Relaxed structures: Fm-3m Ca(110) on F-43m ZnS(110)

1 cell of Ca(110) on 1 of ZnS(110), with [1-10] along [1-10]; the film is strained by −3.3% and −3.3% in the plane and +1.7% along its normal. The learned potential PET-MAD placed the film on the substrate, for up to three pairs of terminations. DFT then relaxed up to 6 Å on each side of the interface, with the rest of the substrate held and the rest of the film rigid, and the same atoms of each slab alone.

The interface (Ca6S10Zn10), relaxed in r2SCAN+rVV10:
26
Lattice="3.7975 0 0 0 5.3705 0 0 0 43.2" pbc="T T F"
S 3.796 4.121 7.481
Zn 1.896 3.067 8.046
Zn 0.002 5.366 9.421
S 1.9 1.343 9.523
Zn 1.9 2.696 11.429
S 0.001 4.047 11.38
Zn 0 0 13.299
S 1.899 1.343 13.299
Zn 1.899 2.685 15.198
S 0 4.028 15.198
Zn 0 0 17.097
S 1.899 1.343 17.097
Zn 1.899 2.685 18.996
S 0 4.028 18.996
S 1.896 1.327 20.869
Zn 3.795 5.362 20.915
Zn 1.89 2.707 22.717
S 3.789 4.036 22.839
S 1.878 1.309 24.581
Zn 3.773 5.166 24.971
Ca 3.776 2.52 26.08
Ca 1.856 5.247 27.695
Ca 3.677 2.514 29.879
Ca 1.741 5.176 31.878
Ca 3.634 2.484 33.834
Ca 1.732 5.169 35.801

The strained slab of Fm-3m Ca(110) alone (Ca6), relaxed in r2SCAN+rVV10:
6
Lattice="3.7975 0 0 0 5.3705 0 0 0 23.04" pbc="T T F"
Ca 3.527 2.55 6.522
Ca 1.631 5.236 8.534
Ca 3.532 2.552 10.485
Ca 1.634 5.24 12.509
Ca 3.527 2.548 14.466
Ca 1.625 5.233 16.433
